Relaxed structures from a DFT study of 3-hexyne adsorbed on bare TiN(100)

They can include metastable forms and reference structures, such as a clean host or a free molecule. Learned potentials proposed many of the starting structures, and made any amorphous part.

A slab (C6H10N52Ti52), relaxed in r2SCAN+rVV10 with the first 52 atoms held:
120
Lattice="10.77 0 0 0 10.77 0 0 0 30" pbc="T T F"
N 0 0 5
Ti 2.071 0.414 5
N 4.142 0.828 5
Ti 6.213 1.243 5
N 8.285 1.657 5
Ti 10.356 2.071 5
N 1.657 2.485 5
Ti 3.728 2.9 5
N 5.799 3.314 5
Ti 7.87 3.728 5
N 9.941 4.142 5
Ti 1.243 4.557 5
N 3.314 4.971 5
Ti 5.385 5.385 5
N 7.456 5.799 5
Ti 9.527 6.213 5
N 0.828 6.628 5
Ti 2.9 7.042 5
N 4.971 7.456 5
Ti 7.042 7.87 5
N 9.113 8.285 5
Ti 0.414 8.699 5
N 2.485 9.113 5
Ti 4.557 9.527 5
N 6.628 9.941 5
Ti 8.699 10.356 5
Ti 0 0 7.112
N 2.071 0.414 7.112
Ti 4.142 0.828 7.112
N 6.213 1.243 7.112
Ti 8.285 1.657 7.112
N 10.356 2.071 7.112
Ti 1.657 2.485 7.112
N 3.728 2.9 7.112
Ti 5.799 3.314 7.112
N 7.87 3.728 7.112
Ti 9.941 4.142 7.112
N 1.243 4.557 7.112
Ti 3.314 4.971 7.112
N 5.385 5.385 7.112
Ti 7.456 5.799 7.112
N 9.527 6.213 7.112
Ti 0.828 6.628 7.112
N 2.9 7.042 7.112
Ti 4.971 7.456 7.112
N 7.042 7.87 7.112
Ti 9.113 8.285 7.112
N 0.414 8.699 7.112
Ti 2.485 9.113 7.112
N 4.557 9.527 7.112
Ti 6.628 9.941 7.112
N 8.699 10.356 7.112
N 10.767 0.001 9.243
Ti 2.058 0.414 9.226
N 4.15 0.831 9.248
Ti 6.261 1.251 9.226
N 8.285 1.657 9.245
Ti 10.31 2.062 9.229
N 1.649 2.482 9.248
Ti 3.737 2.899 9.222
N 5.801 3.314 9.243
Ti 7.878 3.685 9.225
N 9.942 4.138 9.241
Ti 1.244 4.553 9.226
N 3.315 4.968 9.239
Ti 5.383 5.389 9.222
N 7.457 5.794 9.24
Ti 9.53 6.203 9.212
N 0.827 6.625 9.238
Ti 2.899 7.042 9.223
N 4.971 7.459 9.237
Ti 7.039 7.881 9.211
N 9.111 8.29 9.24
Ti 0.415 8.698 9.224
N 2.484 9.115 9.239
Ti 4.553 9.53 9.225
N 6.628 9.946 9.242
Ti 8.695 10.4 9.228
Ti 4.132 0.829 11.231
Ti 1.668 2.486 11.231
Ti 5.812 3.317 11.234
Ti 9.93 4.141 11.238
Ti 3.314 4.967 11.231
Ti 7.454 5.809 11.221
Ti 0.826 6.624 11.229
Ti 4.973 7.459 11.229
Ti 9.111 8.273 11.221
Ti 2.485 9.117 11.231
Ti 6.639 9.945 11.232
Ti 10.756 10.766 11.246
N 10.362 2.076 11.341
N 7.857 3.784 11.309
N 8.705 10.299 11.315
N 2.069 0.416 11.383
N 6.212 1.24 11.353
N 3.732 2.898 11.383
N 1.245 4.553 11.382
N 5.386 5.389 11.38
N 9.526 6.21 11.373
N 2.9 7.042 11.382
N 7.04 7.876 11.378
N 0.412 8.691 11.374
N 4.555 9.531 11.38
Ti 8.294 1.661 11.804
H 0.012 10.107 13.624
C 8.168 2.325 13.735
C 8.57 1.081 13.753
H 9.454 4.777 13.765
H 7.131 4.092 14.353
H 0.338 0.76 14.634
H 8.524 9.883 14.572
C 10.551 10.592 14.582
C 9.047 0.065 14.729
C 7.972 3.461 14.674
C 9.231 4.329 14.742
H 10.097 3.735 15.043
H 9.114 5.155 15.448
H 0.16 9.921 15.357
H 7.73 3.104 15.684
H 8.834 0.375 15.761

A slab (C6H10N52Ti52), relaxed in r2SCAN+rVV10 with the first 52 atoms held:
120
Lattice="10.77 0 0 0 10.77 0 0 0 30" pbc="T T F"
N 0 0 5
Ti 2.071 0.414 5
N 4.142 0.828 5
Ti 6.213 1.243 5
N 8.285 1.657 5
Ti 10.356 2.071 5
N 1.657 2.485 5
Ti 3.728 2.9 5
N 5.799 3.314 5
Ti 7.87 3.728 5
N 9.941 4.142 5
Ti 1.243 4.557 5
N 3.314 4.971 5
Ti 5.385 5.385 5
N 7.456 5.799 5
Ti 9.527 6.213 5
N 0.828 6.628 5
Ti 2.9 7.042 5
N 4.971 7.456 5
Ti 7.042 7.87 5
N 9.113 8.285 5
Ti 0.414 8.699 5
N 2.485 9.113 5
Ti 4.557 9.527 5
N 6.628 9.941 5
Ti 8.699 10.356 5
Ti 0 0 7.112
N 2.071 0.414 7.112
Ti 4.142 0.828 7.112
N 6.213 1.243 7.112
Ti 8.285 1.657 7.112
N 10.356 2.071 7.112
Ti 1.657 2.485 7.112
N 3.728 2.9 7.112
Ti 5.799 3.314 7.112
N 7.87 3.728 7.112
Ti 9.941 4.142 7.112
N 1.243 4.557 7.112
Ti 3.314 4.971 7.112
N 5.385 5.385 7.112
Ti 7.456 5.799 7.112
N 9.527 6.213 7.112
Ti 0.828 6.628 7.112
N 2.9 7.042 7.112
Ti 4.971 7.456 7.112
N 7.042 7.87 7.112
Ti 9.113 8.285 7.112
N 0.414 8.699 7.112
Ti 2.485 9.113 7.112
N 4.557 9.527 7.112
Ti 6.628 9.941 7.112
N 8.699 10.356 7.112
Ti 2.072 0.413 9.22
N 4.143 0.828 9.239
Ti 6.214 1.241 9.224
N 8.286 1.655 9.238
Ti 10.356 2.069 9.219
N 1.657 2.485 9.239
Ti 3.728 2.899 9.221
N 5.8 3.314 9.239
Ti 7.871 3.73 9.219
N 9.941 4.144 9.237
Ti 1.242 4.557 9.222
N 3.314 4.971 9.238
Ti 5.384 5.385 9.22
N 7.456 5.801 9.241
Ti 9.525 6.226 9.23
N 0.827 6.628 9.232
Ti 2.896 7.042 9.22
N 4.972 7.457 9.238
Ti 7.054 7.875 9.23
N 9.113 8.285 9.248
Ti 0.402 8.696 9.229
N 2.484 9.113 9.24
Ti 4.561 9.528 9.223
N 6.629 9.941 9.233
Ti 8.698 10.344 9.231
N 0 10.768 9.242
Ti 0.003 0.001 11.233
Ti 4.141 0.829 11.23
Ti 8.288 1.663 11.224
Ti 1.655 2.486 11.23
Ti 5.801 3.314 11.23
Ti 9.943 4.141 11.226
Ti 3.314 4.97 11.229
Ti 7.453 5.797 11.23
Ti 0.831 6.625 11.221
Ti 4.966 7.453 11.225
Ti 2.487 9.113 11.228
Ti 6.624 9.944 11.229
Ti 9.108 8.286 11.299
N 2.073 0.415 11.384
N 6.214 1.246 11.388
N 10.357 2.072 11.385
N 3.728 2.9 11.384
N 7.87 3.729 11.386
N 1.242 4.556 11.385
N 5.383 5.383 11.384
N 9.528 6.207 11.368
N 2.899 7.041 11.386
N 7.032 7.864 11.366
N 0.421 8.702 11.375
N 4.555 9.526 11.389
N 8.701 10.366 11.366
H 0.611 7.126 13.616
H 6.512 9.02 13.684
H 7.542 10.461 13.698
H 9.642 5.245 13.873
C 9.517 7.953 14.135
C 8.533 8.658 14.064
C 7.355 9.502 14.2
C 10.643 7.079 14.43
C 10.224 5.635 14.71
H 0.333 5.003 14.851
H 0.403 7.487 15.298
H 9.604 5.583 15.605
C 6.976 9.756 15.662
H 6.09 10.389 15.71
H 6.762 8.818 16.173
H 7.789 10.255 16.19

A slab (C6H10N52Ti52), relaxed in r2SCAN+rVV10 with the first 52 atoms held:
120
Lattice="10.77 0 0 0 10.77 0 0 0 30" pbc="T T F"
N 0 0 5
Ti 2.071 0.414 5
N 4.142 0.828 5
Ti 6.213 1.243 5
N 8.285 1.657 5
Ti 10.356 2.071 5
N 1.657 2.485 5
Ti 3.728 2.9 5
N 5.799 3.314 5
Ti 7.87 3.728 5
N 9.941 4.142 5
Ti 1.243 4.557 5
N 3.314 4.971 5
Ti 5.385 5.385 5
N 7.456 5.799 5
Ti 9.527 6.213 5
N 0.828 6.628 5
Ti 2.9 7.042 5
N 4.971 7.456 5
Ti 7.042 7.87 5
N 9.113 8.285 5
Ti 0.414 8.699 5
N 2.485 9.113 5
Ti 4.557 9.527 5
N 6.628 9.941 5
Ti 8.699 10.356 5
Ti 0 0 7.112
N 2.071 0.414 7.112
Ti 4.142 0.828 7.112
N 6.213 1.243 7.112
Ti 8.285 1.657 7.112
N 10.356 2.071 7.112
Ti 1.657 2.485 7.112
N 3.728 2.9 7.112
Ti 5.799 3.314 7.112
N 7.87 3.728 7.112
Ti 9.941 4.142 7.112
N 1.243 4.557 7.112
Ti 3.314 4.971 7.112
N 5.385 5.385 7.112
Ti 7.456 5.799 7.112
N 9.527 6.213 7.112
Ti 0.828 6.628 7.112
N 2.9 7.042 7.112
Ti 4.971 7.456 7.112
N 7.042 7.87 7.112
Ti 9.113 8.285 7.112
N 0.414 8.699 7.112
Ti 2.485 9.113 7.112
N 4.557 9.527 7.112
Ti 6.628 9.941 7.112
N 8.699 10.356 7.112
Ti 2.059 0.418 9.207
N 4.141 0.829 9.234
Ti 6.23 1.237 9.238
Ti 10.359 2.046 9.222
N 1.659 2.489 9.231
Ti 3.732 2.907 9.214
N 5.803 3.308 9.238
Ti 7.869 3.712 9.223
N 9.942 4.143 9.235
Ti 1.252 4.561 9.211
N 3.314 4.97 9.232
Ti 5.377 5.379 9.213
N 7.455 5.793 9.233
Ti 9.526 6.228 9.223
N 0.825 6.634 9.234
Ti 2.895 7.032 9.211
N 4.968 7.452 9.233
Ti 7.042 7.878 9.228
N 9.108 8.289 9.238
Ti 0.402 8.72 9.231
N 2.485 9.112 9.239
Ti 4.561 9.524 9.227
N 6.629 9.94 9.223
Ti 8.704 10.359 9.219
N 10.768 -0.001 9.261
N 8.291 1.651 9.259
Ti 4.122 0.838 11.221
Ti 1.655 2.516 11.222
Ti 5.796 3.302 11.23
Ti 9.949 4.17 11.219
Ti 3.316 4.97 11.227
Ti 7.447 5.769 11.221
Ti 0.836 6.63 11.225
Ti 4.966 7.436 11.222
Ti 9.105 8.19 11.227
Ti 2.507 9.097 11.231
Ti 6.51 9.917 11.215
Ti 8.305 1.726 11.28
N 10.382 2.117 11.296
Ti 0.146 0.024 11.374
N 2.087 0.426 11.401
N 6.207 1.239 11.378
N 3.736 2.908 11.377
N 7.877 3.721 11.404
N 1.252 4.563 11.377
N 5.38 5.378 11.378
N 9.53 6.208 11.398
N 2.896 7.033 11.378
N 7.027 7.853 11.368
N 0.411 8.696 11.379
N 4.532 9.514 11.4
N 8.611 10.301 11.496
C 8.749 10.615 12.915
C 9.988 0.251 13.298
H 6.616 10.235 13.393
H 7.934 8.102 13.863
C 7.616 10.252 13.866
H 1.454 1.641 14.088
H 0.069 2.732 14.242
H 7.515 0.283 14.605
C 7.864 8.924 14.581
C 10.388 0.651 14.674
C 0.559 1.859 14.681
H 8.797 8.968 15.145
H 0.147 10.576 15.138
H 9.525 0.861 15.323
H 7.053 8.686 15.274
H 0.877 2.118 15.693

A slab (C6H10N52Ti52), relaxed in r2SCAN+rVV10 with the first 52 atoms held:
120
Lattice="10.77 0 0 0 10.77 0 0 0 30" pbc="T T F"
N 0 0 5
Ti 2.071 0.414 5
N 4.142 0.828 5
Ti 6.213 1.243 5
N 8.285 1.657 5
Ti 10.356 2.071 5
N 1.657 2.485 5
Ti 3.728 2.9 5
N 5.799 3.314 5
Ti 7.87 3.728 5
N 9.941 4.142 5
Ti 1.243 4.557 5
N 3.314 4.971 5
Ti 5.385 5.385 5
N 7.456 5.799 5
Ti 9.527 6.213 5
N 0.828 6.628 5
Ti 2.9 7.042 5
N 4.971 7.456 5
Ti 7.042 7.87 5
N 9.113 8.285 5
Ti 0.414 8.699 5
N 2.485 9.113 5
Ti 4.557 9.527 5
N 6.628 9.941 5
Ti 8.699 10.356 5
Ti 0 0 7.112
N 2.071 0.414 7.112
Ti 4.142 0.828 7.112
N 6.213 1.243 7.112
Ti 8.285 1.657 7.112
N 10.356 2.071 7.112
Ti 1.657 2.485 7.112
N 3.728 2.9 7.112
Ti 5.799 3.314 7.112
N 7.87 3.728 7.112
Ti 9.941 4.142 7.112
N 1.243 4.557 7.112
Ti 3.314 4.971 7.112
N 5.385 5.385 7.112
Ti 7.456 5.799 7.112
N 9.527 6.213 7.112
Ti 0.828 6.628 7.112
N 2.9 7.042 7.112
Ti 4.971 7.456 7.112
N 7.042 7.87 7.112
Ti 9.113 8.285 7.112
N 0.414 8.699 7.112
Ti 2.485 9.113 7.112
N 4.557 9.527 7.112
Ti 6.628 9.941 7.112
N 8.699 10.356 7.112
Ti 2.069 0.413 9.224
N 4.142 0.828 9.239
Ti 6.214 1.244 9.219
N 8.285 1.655 9.239
Ti 10.356 2.066 9.222
N 1.656 2.485 9.239
Ti 3.728 2.9 9.221
N 5.8 3.314 9.238
Ti 7.87 3.734 9.222
N 9.941 4.144 9.239
Ti 1.242 4.555 9.219
N 3.314 4.971 9.239
Ti 5.387 5.386 9.224
N 7.457 5.801 9.234
Ti 9.523 6.228 9.232
N 0.827 6.628 9.242
Ti 2.897 7.041 9.217
N 4.973 7.457 9.238
Ti 7.057 7.871 9.232
N 9.113 8.284 9.247
Ti 0.399 8.698 9.232
N 2.483 9.112 9.238
Ti 4.559 9.528 9.217
N 6.629 9.941 9.242
Ti 8.703 10.341 9.232
N -0.001 10.768 9.234
Ti 0.002 0.004 11.228
Ti 4.141 0.826 11.229
Ti 8.282 1.661 11.225
Ti 1.657 2.486 11.229
Ti 5.798 3.313 11.229
Ti 9.944 4.138 11.225
Ti 3.315 4.973 11.229
Ti 7.454 5.795 11.228
Ti 0.832 6.625 11.232
Ti 4.967 7.459 11.224
Ti 2.489 9.111 11.224
Ti 6.624 9.945 11.231
Ti 9.112 8.284 11.311
N 2.073 0.414 11.388
N 6.211 1.245 11.384
N 10.355 2.071 11.388
N 3.728 2.9 11.384
N 7.87 3.728 11.388
N 1.244 4.554 11.384
N 5.383 5.385 11.388
N 9.534 6.203 11.367
N 2.9 7.041 11.384
N 7.029 7.872 11.366
N 0.426 8.697 11.367
N 4.556 9.528 11.384
N 8.691 10.366 11.367
H 9.77 0.06 13.744
H 8.449 5.726 13.734
H 6.985 6.721 13.738
H 0.464 9.838 13.752
C 8.77 7.775 13.994
C 9.449 8.781 13.996
C 7.963 6.584 14.22
C 10.254 9.971 14.229
C 7.766 6.283 15.708
C 10.444 10.264 15.72
H 0.282 0.391 15.848
H 7.152 5.39 15.829
H 8.725 6.114 16.198
H 7.27 7.115 16.208
H 0.173 9.432 16.216
H 9.482 10.425 16.206

The free adsorbate (C6H10), relaxed in r2SCAN+rVV10:
16
C6H10
C 1.408 -2.308 -0.179
C -0.084 -2.168 0.139
C -0.53 -0.785 0.136
C -0.873 0.371 0.126
C -1.252 1.774 0.112
C -0.052 2.708 -0.075
H 1.632 -1.896 -1.163
H 1.705 -3.357 -0.167
H 2.009 -1.77 0.555
H -0.295 -2.615 1.115
H -0.669 -2.739 -0.589
H -1.979 1.944 -0.689
H -1.768 2.02 1.045
H 0.667 2.575 0.733
H -0.376 3.749 -0.083
H 0.456 2.496 -1.016

A slab (C6H10N52Ti52), relaxed in rev-vdW-DF2 with the first 52 atoms held:
120
Lattice="10.7851 0 0 0 10.7851 0 0 0 30.042" pbc="T T F"
N 0 0 5.007
Ti 2.074 0.415 5.007
N 4.148 0.829 5.007
Ti 6.222 1.245 5.007
N 8.297 1.659 5.007
Ti 10.37 2.074 5.007
N 1.659 2.489 5.007
Ti 3.733 2.904 5.007
N 5.807 3.319 5.007
Ti 7.881 3.733 5.007
N 9.955 4.148 5.007
Ti 1.245 4.563 5.007
N 3.319 4.978 5.007
Ti 5.393 5.393 5.007
N 7.466 5.807 5.007
Ti 9.54 6.222 5.007
N 0.829 6.637 5.007
Ti 2.904 7.052 5.007
N 4.978 7.466 5.007
Ti 7.052 7.881 5.007
N 9.126 8.297 5.007
Ti 0.415 8.711 5.007
N 2.489 9.126 5.007
Ti 4.563 9.54 5.007
N 6.637 9.955 5.007
Ti 8.711 10.37 5.007
Ti 0 0 7.122
N 2.074 0.415 7.122
Ti 4.148 0.829 7.122
N 6.222 1.245 7.122
Ti 8.297 1.659 7.122
N 10.37 2.074 7.122
Ti 1.659 2.489 7.122
N 3.733 2.904 7.122
Ti 5.807 3.319 7.122
N 7.881 3.733 7.122
Ti 9.955 4.148 7.122
N 1.245 4.563 7.122
Ti 3.319 4.978 7.122
N 5.393 5.393 7.122
Ti 7.466 5.807 7.122
N 9.54 6.222 7.122
Ti 0.829 6.637 7.122
N 2.904 7.052 7.122
Ti 4.978 7.466 7.122
N 7.052 7.881 7.122
Ti 9.126 8.297 7.122
N 0.415 8.711 7.122
Ti 2.489 9.126 7.122
N 4.563 9.54 7.122
Ti 6.637 9.955 7.122
N 8.711 10.37 7.122
Ti 2.064 0.414 9.233
Ti 6.264 1.253 9.232
Ti 10.331 2.067 9.233
Ti 3.741 2.904 9.229
Ti 7.889 3.692 9.239
Ti 1.243 4.56 9.236
Ti 5.391 5.397 9.229
Ti 9.542 6.212 9.222
Ti 2.903 7.052 9.232
Ti 7.05 7.889 9.22
Ti 0.416 8.707 9.23
Ti 4.561 9.543 9.234
Ti 8.706 10.413 9.238
N 10.783 0 9.255
N 4.155 0.832 9.259
N 8.296 1.66 9.267
N 1.652 2.486 9.259
N 5.809 3.319 9.256
N 9.955 4.144 9.255
N 3.318 4.976 9.252
N 7.468 5.802 9.252
N 0.828 6.634 9.251
N 4.979 7.469 9.251
N 9.124 8.301 9.252
N 2.488 9.127 9.252
N 6.638 9.96 9.257
Ti 4.139 0.83 11.244
Ti 1.669 2.489 11.243
Ti 5.815 3.323 11.247
Ti 3.318 4.976 11.245
Ti 7.465 5.814 11.235
Ti 0.828 6.633 11.243
Ti 4.979 7.471 11.244
Ti 9.124 8.289 11.235
Ti 2.489 9.128 11.245
Ti 6.647 9.959 11.247
N 10.382 2.075 11.349
N 7.864 3.791 11.335
Ti 9.945 4.147 11.254
N 8.721 10.312 11.335
Ti 10.777 10.779 11.253
N 2.073 0.416 11.397
N 6.219 1.244 11.364
N 3.737 2.902 11.396
N 1.246 4.559 11.397
N 5.392 5.397 11.393
N 9.54 6.218 11.39
N 2.903 7.052 11.397
N 7.05 7.887 11.393
N 0.414 8.704 11.391
N 4.562 9.545 11.396
Ti 8.31 1.663 11.747
C 8.505 1.038 13.724
C 8.273 2.321 13.724
H 9.825 4.648 13.775
H 0.007 10.22 13.79
H 7.41 4.201 14.287
H 8.376 9.757 14.286
C 8.177 3.487 14.644
C 8.83 10.7 14.646
C 9.518 4.226 14.75
C 10.347 10.497 14.764
H 0.058 0.632 15.107
H 10.318 3.549 15.085
H 9.457 5.072 15.451
H 10.59 9.684 15.464
H 8.412 0.103 15.654
H 7.864 3.164 15.655

A slab (C6H10N52Ti52), relaxed in vdW-DF2 with the first 52 atoms held:
120
Lattice="11.0371 0 0 0 11.0371 0 0 0 30.744" pbc="T T F"
N 0 0 5.124
Ti 2.122 0.424 5.124
N 4.245 0.849 5.124
Ti 6.367 1.274 5.124
N 8.491 1.698 5.124
Ti 10.613 2.122 5.124
N 1.698 2.547 5.124
Ti 3.821 2.972 5.124
N 5.943 3.396 5.124
Ti 8.065 3.821 5.124
N 10.188 4.245 5.124
Ti 1.274 4.67 5.124
N 3.396 5.094 5.124
Ti 5.519 5.519 5.124
N 7.641 5.943 5.124
Ti 9.763 6.367 5.124
N 0.849 6.792 5.124
Ti 2.972 7.217 5.124
N 5.094 7.641 5.124
Ti 7.217 8.065 5.124
N 9.339 8.491 5.124
Ti 0.424 8.915 5.124
N 2.547 9.339 5.124
Ti 4.67 9.763 5.124
N 6.792 10.188 5.124
Ti 8.915 10.613 5.124
Ti 0 0 7.288
N 2.122 0.424 7.288
Ti 4.245 0.849 7.288
N 6.367 1.274 7.288
Ti 8.491 1.698 7.288
N 10.613 2.122 7.288
Ti 1.698 2.547 7.288
N 3.821 2.972 7.288
Ti 5.943 3.396 7.288
N 8.065 3.821 7.288
Ti 10.188 4.245 7.288
N 1.274 4.67 7.288
Ti 3.396 5.094 7.288
N 5.519 5.519 7.288
Ti 7.641 5.943 7.288
N 9.763 6.367 7.288
Ti 0.849 6.792 7.288
N 2.972 7.217 7.288
Ti 5.094 7.641 7.288
N 7.217 8.065 7.288
Ti 9.339 8.491 7.288
N 0.424 8.915 7.288
Ti 2.547 9.339 7.288
N 4.67 9.763 7.288
Ti 6.792 10.188 7.288
N 8.915 10.613 7.288
N 8.49 1.698 9.449
Ti 3.832 2.97 9.448
Ti 5.517 5.523 9.448
Ti 9.765 6.354 9.439
Ti 7.215 8.078 9.438
Ti 0.425 8.911 9.45
N 11.035 0 9.481
Ti 2.109 0.426 9.451
N 4.253 0.853 9.491
Ti 6.428 1.284 9.463
Ti 10.552 2.112 9.466
N 1.689 2.544 9.491
N 5.945 3.396 9.482
Ti 8.074 3.767 9.46
N 10.188 4.24 9.48
Ti 1.274 4.665 9.454
N 3.397 5.091 9.48
N 7.642 5.94 9.48
N 0.847 6.788 9.479
Ti 2.971 7.216 9.451
N 5.095 7.645 9.478
N 9.338 8.493 9.481
N 2.545 9.342 9.48
Ti 4.666 9.768 9.452
N 6.792 10.193 9.482
Ti 8.908 10.667 9.46
Ti 4.233 0.848 11.517
Ti 1.709 2.549 11.516
Ti 5.961 3.397 11.516
Ti 10.17 4.242 11.519
Ti 3.397 5.091 11.517
Ti 7.636 5.955 11.504
Ti 0.847 6.787 11.515
Ti 5.096 7.647 11.514
Ti 9.338 8.477 11.504
Ti 2.546 9.342 11.516
Ti 6.809 10.196 11.516
Ti 11.02 11.032 11.521
N 6.377 1.275 11.637
N 10.606 2.122 11.626
N 8.05 3.877 11.593
N 5.52 5.524 11.649
N 9.762 6.362 11.647
N 7.216 8.072 11.648
N 0.422 8.908 11.648
N 8.925 10.556 11.593
N 2.12 0.427 11.653
N 3.823 2.969 11.652
N 1.275 4.664 11.651
N 2.971 7.217 11.651
N 4.668 9.77 11.65
Ti 8.503 1.702 12.18
C 8.707 1.075 14.152
C 8.422 2.356 14.151
H 9.826 4.779 14.302
H 10.982 10.472 14.274
H 7.456 4.142 14.861
H 8.568 10.091 14.871
C 9.048 0.002 15.149
C 8.277 3.473 15.149
C 10.577 10.805 15.238
C 9.576 4.311 15.262
H 0.06 0.687 15.518
H 10.42 3.683 15.557
H 9.465 5.113 15.996
H 10.815 10.032 15.974
H 8.674 0.266 16.148
H 8.028 3.075 16.144
